Relaxed surfaces of RbCsSe2 (P-62m)

Miller indices refer to the conventional cell with roughly a = 9.4 Å, c = 6.4 Å. A slab's termination, or an adsorbate's site, needn't be the most stable one. Unless it was free, the lattice is the bulk crystal's, which may come from another functional.

A (11-20) slab (9 Cs, 9 Rb and 18 Se atoms), relaxed in r2SCAN+rVV10 with the first 12 atoms held:
36
Lattice="6.3618 0 0 0 16.4015 0 0 0 29.3108" pbc="T T F"
Rb 0 8.201 12.925
Rb 0 2.564 13.219
Rb 0 13.838 13.219
Se 1.975 0 14.699
Se 4.387 0 14.699
Se 1.202 5.467 14.699
Se 5.159 5.467 14.699
Se 1.202 10.934 14.699
Se 5.159 10.934 14.699
Cs 3.181 8.201 16.06
Cs 3.181 2.922 16.386
Cs 3.181 13.48 16.386
Rb 0 0 8.449
Rb 0 5.638 8.735
Rb 0 10.763 8.735
Se 1.976 8.201 9.94
Se 4.386 8.201 9.94
Se 1.209 2.738 9.959
Se 5.153 2.738 9.959
Se 1.209 13.664 9.959
Se 5.153 13.664 9.959
Cs 3.181 0 11.346
Cs 3.181 5.277 11.661
Cs 3.181 11.124 11.661
Rb 0 0 17.658
Rb 0 5.644 17.937
Rb 0 10.757 17.937
Se 1.973 8.201 19.427
Se 4.389 8.201 19.427
Se 1.204 2.74 19.463
Se 5.158 2.74 19.463
Se 1.204 13.662 19.463
Se 5.158 13.662 19.463
Cs 3.181 0 20.743
Cs 3.181 5.305 21.007
Cs 3.181 11.097 21.007

A (10-10) slab (6 Cs, 6 Rb and 12 Se atoms), relaxed in r2SCAN+rVV10:
24
Lattice="6.3618 0 0 0 9.4694 0 0 0 30.4243" pbc="T T F"
Cs 3.181 2.819 8.089
Se 1.203 0.059 8.635
Se 5.159 0.059 8.635
Rb 0 6.483 8.668
Se 1.975 4.706 10.923
Se 4.386 4.706 10.923
Cs 3.181 8.109 11.248
Rb 0 1.773 11.295
Rb 0 6.215 13.566
Cs 3.181 3.024 13.894
Se 1.203 9.435 14.01
Se 5.159 9.435 14.01
Se 1.203 4.7 16.415
Se 5.159 4.7 16.415
Cs 3.181 7.759 16.531
Rb 0 1.48 16.858
Rb 0 6.507 19.129
Cs 3.181 3.375 19.176
Se 1.975 9.441 19.501
Se 4.386 9.441 19.501
Rb 0 1.749 21.756
Se 1.203 4.793 21.789
Se 5.159 4.793 21.789
Cs 3.181 7.554 22.336

A (10-11) slab (18 Cs, 18 Rb and 36 Se atoms), relaxed in r2SCAN+rVV10 with the first 34 atoms held:
72
Lattice="11.408 0 0 3.5478 17.2306 0 0 0 31.4599" pbc="T T F"
Cs 7.852 6.932 12.494
Se 4.218 7.128 12.491
Cs 3.921 15.547 12.494
Se 11.696 15.744 12.491
Rb 12.254 7.541 13.217
Rb 8.324 16.156 13.217
Cs 8.122 1.851 13.939
Se 10.355 4.724 13.942
Cs 4.192 10.466 13.939
Se 6.425 13.339 13.942
Rb 1.091 2.124 14.788
Se 4.649 2.121 14.777
Rb 8.568 10.74 14.788
Se 12.127 10.736 14.777
Se 6.425 8.135 15.618
Se 13.903 16.75 15.618
Cs 3.921 5.497 15.73
Cs 11.399 14.112 15.73
Se 11.696 5.336 15.842
Se 7.766 13.951 15.842
Se 5.994 2.734 16.683
Rb 8.324 5.424 16.672
Se 13.472 11.35 16.683
Rb 4.394 14.039 16.672
Se 0.288 0.131 17.518
Cs 11.399 8.55 17.521
Se 7.766 8.747 17.518
Cs 7.469 17.165 17.521
Rb 8.324 0.544 18.243
Rb 4.394 9.159 18.243
Cs 11.67 3.469 18.966
Se 2.495 6.342 18.969
Cs 7.74 12.085 18.966
Se 9.973 14.958 18.969
Cs 4.566 0.394 8.924
Rb 14.041 14.682 8.931
Se 6.834 3.067 9.042
Cs 11.851 8.8 8.982
Se 2.799 11.441 9.01
Se 1.068 0.419 9.69
Rb 5.057 9.016 9.779
Se 8.543 9.279 9.88
Rb 8.958 0.786 10.014
Se 10.635 15.171 10.394
Cs 11.717 3.892 10.61
Se 2.804 6.574 10.618
Cs 7.857 12.59 10.653
Se 4.169 12.34 10.774
Se 8.105 3.774 10.96
Se 2.373 1.075 11.61
Rb 4.74 3.88 11.567
Rb 12.228 12.352 11.704
Se 9.916 9.834 11.771
Se 8.094 3.753 19.691
Rb 12.272 12.369 19.76
Rb 4.572 3.825 19.906
Se 4.372 12.486 19.861
Se 2.489 1.195 20.464
Se 10.046 9.839 20.673
Cs 7.472 7.129 20.775
Se 3.805 7.08 20.855
Cs 3.549 15.88 20.919
Se 11.161 15.42 21.026
Rb 7.794 15.904 21.481
Se 9.434 4.356 21.596
Rb 11.891 6.933 21.674
Se 5.73 13.071 21.764
Se 11.615 10.267 22.447
Se 3.734 1.745 22.45
Cs 7.313 1.743 22.488
Cs 3.708 10.258 22.537
Rb 9.319 12.575 22.462

A (10-12) slab (12 Cs, 12 Rb and 24 Se atoms), relaxed in r2SCAN+rVV10 with the first 24 atoms held:
48
Lattice="9.4694 0 0 0 17.5921 0 0 0 29.4991" pbc="T T F"
Se 4.735 6.715 12.144
Rb 3.255 9.857 12.215
Cs 1.687 0.727 12.345
Se 0 3.887 12.412
Se 4.735 12.961 13.13
Cs 6.422 16.121 13.197
Rb 7.989 6.991 13.327
Se 0 10.133 13.398
Se 4.735 1.618 14.121
Rb 2.96 4.601 14.254
Cs 1.361 13.397 14.254
Se 4.735 7.585 14.386
Se 0 16.661 15.11
Rb 7.989 2.211 15.181
Cs 6.422 10.673 15.31
Se 4.735 13.833 15.378
Se 0 5.316 16.095
Cs 1.687 8.476 16.163
Rb 3.255 16.938 16.292
Se 4.735 2.487 16.363
Se 0 11.564 17.087
Cs 6.096 5.752 17.219
Rb 7.695 14.548 17.219
Se 0 17.531 17.352
Se 4.853 16.706 8.315
Rb 1.876 0.324 8.409
Se 0.242 14.816 9.123
Rb 7.74 17.466 9.505
Se 9.466 2.984 10.17
Cs 1.623 6.146 10.246
Se 4.552 0.207 10.447
Rb 3.324 14.57 10.377
Rb 8.145 12.261 10.97
Cs 6.081 3.485 11.205
Se 0.108 9.212 11.172
Se 0.084 15.316 11.476
Se 4.888 8.999 17.921
Cs 1.672 3.154 18.249
Rb 3.224 11.942 18.22
Se 9.414 6.1 18.359
Se 4.726 15.175 18.857
Cs 6.378 0.711 19.066
Rb 8.065 9.246 19.232
Se 9.405 12.452 19.325
Cs 1.489 15.525 20.148
Se 4.881 9.753 20.203
Cs 6.256 12.841 21.135
Se 4.783 16.064 21.094

A (21-30) slab (12 Cs, 12 Rb and 24 Se atoms), relaxed in r2SCAN+rVV10 with the first 18 atoms held:
48
Lattice="6.3618 0 0 0 25.0537 0 0 0 29.5339" pbc="T T F"
Se 1.975 8.948 12.259
Se 4.387 8.948 12.259
Se 1.202 3.579 13.292
Se 5.159 3.579 13.292
Cs 3.181 12.136 13.363
Rb 0 20.133 13.42
Se 1.202 23.264 14.325
Se 5.159 23.264 14.325
Rb 0 15.098 14.389
Cs 3.181 6.397 14.467
Cs 3.181 1.152 15.145
Rb 0 9.507 15.165
Se 1.975 17.895 15.358
Se 4.387 17.895 15.358
Se 1.202 12.527 16.391
Se 5.159 12.527 16.391
Rb 0 4.027 16.52
Cs 3.181 21.083 16.462
Rb 0 22.295 8.44
Rb 0 16.663 9.197
Se 1.977 24.924 9.33
Se 4.385 24.924 9.33
Cs 3.181 2.891 10.204
Se 1.207 19.601 10.185
Se 5.155 19.601 10.185
Rb 0 11.225 10.51
Se 1.208 14.255 11.235
Se 5.154 14.255 11.235
Cs 3.181 22.362 11.431
Rb 0 6.269 11.624
Rb 0 0.476 12.082
Cs 3.181 17.237 12.064
Se 1.203 7.172 17.434
Se 5.159 7.172 17.434
Rb 0 24.111 17.456
Cs 3.181 15.473 17.578
Cs 3.181 10.033 18.145
Rb 0 18.671 18.213
Se 1.974 1.876 18.434
Se 4.388 1.876 18.434
Cs 3.181 4.956 19.514
Rb 0 13.521 19.476
Se 1.206 21.637 19.52
Se 5.156 21.637 19.52
Se 1.207 16.374 20.403
Se 5.155 16.374 20.403
Cs 3.181 24.389 20.582
Cs 3.181 19.148 21.389

A (10-12) slab (12 Cs, 12 Rb and 24 Se atoms), relaxed in r2SCAN+rVV10 with the first 20 atoms held:
48
Lattice="9.4694 0 0 0 17.5921 0 0 0 28.5106" pbc="T T F"
Se 4.735 12.961 12.141
Cs 6.422 16.121 12.209
Rb 7.989 6.991 12.338
Se 0 10.133 12.409
Se 4.735 1.618 13.133
Rb 2.96 4.601 13.265
Cs 1.361 13.397 13.265
Se 4.735 7.585 13.398
Se 0 16.661 14.121
Rb 7.989 2.211 14.192
Cs 6.422 10.673 14.322
Se 4.735 13.833 14.389
Se 0 5.316 15.107
Cs 1.687 8.476 15.174
Rb 3.255 16.938 15.304
Se 4.735 2.487 15.375
Se 0 11.564 16.098
Cs 6.096 5.752 16.231
Rb 7.695 14.548 16.231
Se 0 17.531 16.363
Se 0.232 14.843 8.379
Rb 8.027 0.158 8.758
Cs 1.64 6.261 9.231
Se 0.099 3.195 9.253
Rb 3.281 15.346 9.711
Cs 6.234 4.004 9.939
Rb 8.142 12.342 10.114
Se 0.049 9.26 10.172
Se 5.035 0.908 10.46
Se 0.088 15.441 10.709
Se 4.633 6.85 11.123
Rb 3.213 9.897 11.301
Cs 1.704 1.007 11.48
Se 9.419 4.054 11.494
Se 4.782 8.985 16.985
Se 9.373 6.344 17.29
Rb 3.171 11.956 17.253
Se 3.707 3.246 17.538
Cs 0.375 3.001 17.805
Se 4.69 15.013 17.909
Cs 6.048 0.7 18.168
Rb 7.933 9.322 18.196
Se 9.381 12.402 18.36
Rb 3.087 6.554 18.619
Cs 1.459 15.585 19.119
Se 4.675 9.471 19.34
Cs 6.204 12.678 20.127
Se 4.751 15.793 20.187

A (11-22) slab (12 Cs, 12 Rb and 24 Se atoms), relaxed in r2SCAN+rVV10 with the first 13 atoms held:
48
Lattice="11.408 0 0 0 16.4015 0 0 0 26.3028" pbc="T T F"
Cs 8.122 0 12.59
Cs 7.852 5.279 12.772
Se 4.218 5.467 12.829
Se 9.924 8.201 12.832
Se 4.218 10.934 12.829
Cs 7.852 11.123 12.772
Rb 1.091 0 13.482
Se 4.649 0 13.471
Se 10.355 2.734 13.474
Se 10.355 13.668 13.474
Rb 0.846 5.637 13.646
Rb 0.846 10.764 13.646
Cs 4.192 8.201 15.231
Se 7.004 2.489 8.243
Se 7.004 13.912 8.243
Rb 9.147 0 8.257
Se 1.297 0 8.355
Rb 7.849 5.561 8.448
Rb 7.849 10.84 8.448
Cs 0.444 2.912 10.028
Cs 0.616 8.201 10.02
Cs 0.444 13.489 10.028
Se 8.241 2.796 10.292
Se 8.241 13.606 10.292
Se 8.521 8.201 10.379
Se 2.295 0 10.534
Rb 4.709 2.494 10.669
Rb 4.709 13.908 10.669
Se 2.903 5.547 10.815
Se 2.903 10.854 10.815
Rb 5.063 8.201 10.981
Se 10.266 8.201 15.352
Se 0.241 2.675 15.533
Cs 4.204 3.301 15.536
Cs 4.204 13.101 15.536
Se 0.241 13.727 15.533
Se 5.747 0 15.636
Se 6.871 5.582 15.993
Se 6.871 10.819 15.993
Rb 8.19 2.423 16.129
Rb 8.19 13.979 16.129
Se 0.988 8.201 16.499
Cs 2.333 0 16.837
Cs 10.215 5.452 17.394
Cs 10.215 10.95 17.394
Rb 7.012 8.201 18.074
Se 6.679 4.714 18.217
Se 6.679 11.687 18.217

A (0001) slab (12 Cs, 12 Rb and 24 Se atoms), relaxed in r2SCAN+rVV10 with the first 18 atoms held:
48
Lattice="9.4694 0 0 0 16.4015 0 0 0 29.1037" pbc="T T F"
Cs 6.096 0 12.573
Cs 1.687 2.922 12.573
Cs 6.422 5.279 12.573
Cs 1.361 8.201 12.573
Cs 6.422 11.123 12.573
Cs 1.687 13.48 12.573
Se 0 0 13.779
Se 4.735 8.201 13.779
Se 4.735 2.734 14.552
Se 0 5.467 14.552
Se 0 10.934 14.552
Se 4.735 13.668 14.552
Rb 2.96 0 15.754
Rb 7.989 2.564 15.754
Rb 3.255 5.637 15.754
Rb 7.695 8.201 15.754
Rb 3.255 10.764 15.754
Rb 7.989 13.838 15.754
Se 4.721 2.742 8.36
Se 9.456 10.943 8.36
Rb 7.9 2.788 9.544
Rb 3.165 10.989 9.544
Rb 3.095 5.452 9.564
Rb 7.933 8.156 9.55
Rb 7.829 13.653 9.564
Rb 3.198 16.357 9.55
Se 4.736 2.726 10.768
Se 0.001 10.926 10.768
Se 9.461 5.459 10.919
Se 4.726 13.66 10.919
Se 0.001 0.003 11.362
Se 4.735 8.203 11.362
Se 0.086 6.006 16.931
Se 4.821 14.206 16.931
Se 4.821 2.54 16.961
Se 0.086 10.741 16.961
Se 4.912 7.993 17.819
Se 0.177 16.194 17.819
Se 0.456 4.282 18.473
Se 5.19 12.483 18.473
Cs 6.528 5.04 18.842
Cs 1.794 13.241 18.842
Cs 1.722 7.994 19.213
Cs 6.457 16.195 19.213
Cs 2.486 1.904 19.513
Cs 7.221 10.104 19.513
Se 4.915 7.726 20.216
Se 0.18 15.926 20.216

A (11-20) slab (15 Cs, 15 Rb and 30 Se atoms), relaxed in r2SCAN+rVV10 with the first 24 atoms held:
60
Lattice="6.3618 0 0 0 16.4015 0 0 0 38.7802" pbc="T T F"
Se 1.975 0 14.699
Se 4.387 0 14.699
Se 1.202 5.467 14.699
Se 5.159 5.467 14.699
Se 1.202 10.934 14.699
Se 5.159 10.934 14.699
Cs 3.181 8.201 16.06
Cs 3.181 2.922 16.386
Cs 3.181 13.48 16.386
Rb 0 0 17.659
Rb 0 5.637 17.954
Rb 0 10.764 17.954
Se 1.202 2.734 19.434
Se 5.159 2.734 19.434
Se 1.975 8.201 19.434
Se 4.387 8.201 19.434
Se 1.202 13.668 19.434
Se 5.159 13.668 19.434
Cs 3.181 0 20.795
Cs 3.181 5.279 21.121
Cs 3.181 11.123 21.121
Rb 0 8.201 22.394
Rb 0 2.564 22.689
Rb 0 13.838 22.689
Rb 0 0 8.449
Rb 0 5.638 8.735
Rb 0 10.763 8.735
Se 1.976 8.201 9.94
Se 4.386 8.201 9.94
Se 1.209 2.738 9.959
Se 5.153 2.738 9.959
Se 1.209 13.664 9.959
Se 5.153 13.664 9.959
Cs 3.181 0 11.346
Cs 3.181 5.277 11.661
Cs 3.181 11.124 11.661
Rb 0 8.201 12.925
Rb 0 2.564 13.219
Rb 0 13.838 13.219
Se 1.975 0 24.169
Se 4.387 0 24.169
Se 1.202 5.467 24.169
Se 5.159 5.467 24.169
Se 1.202 10.934 24.169
Se 5.159 10.934 24.169
Cs 3.181 8.201 25.53
Cs 3.181 2.922 25.855
Cs 3.181 13.48 25.855
Rb 0 0 27.127
Rb 0 5.644 27.406
Rb 0 10.757 27.406
Se 1.204 2.74 28.932
Se 5.158 2.74 28.932
Se 1.973 8.201 28.896
Se 4.389 8.201 28.896
Se 1.204 13.662 28.932
Se 5.158 13.662 28.932
Cs 3.181 0 30.212
Cs 3.181 5.305 30.476
Cs 3.181 11.097 30.476
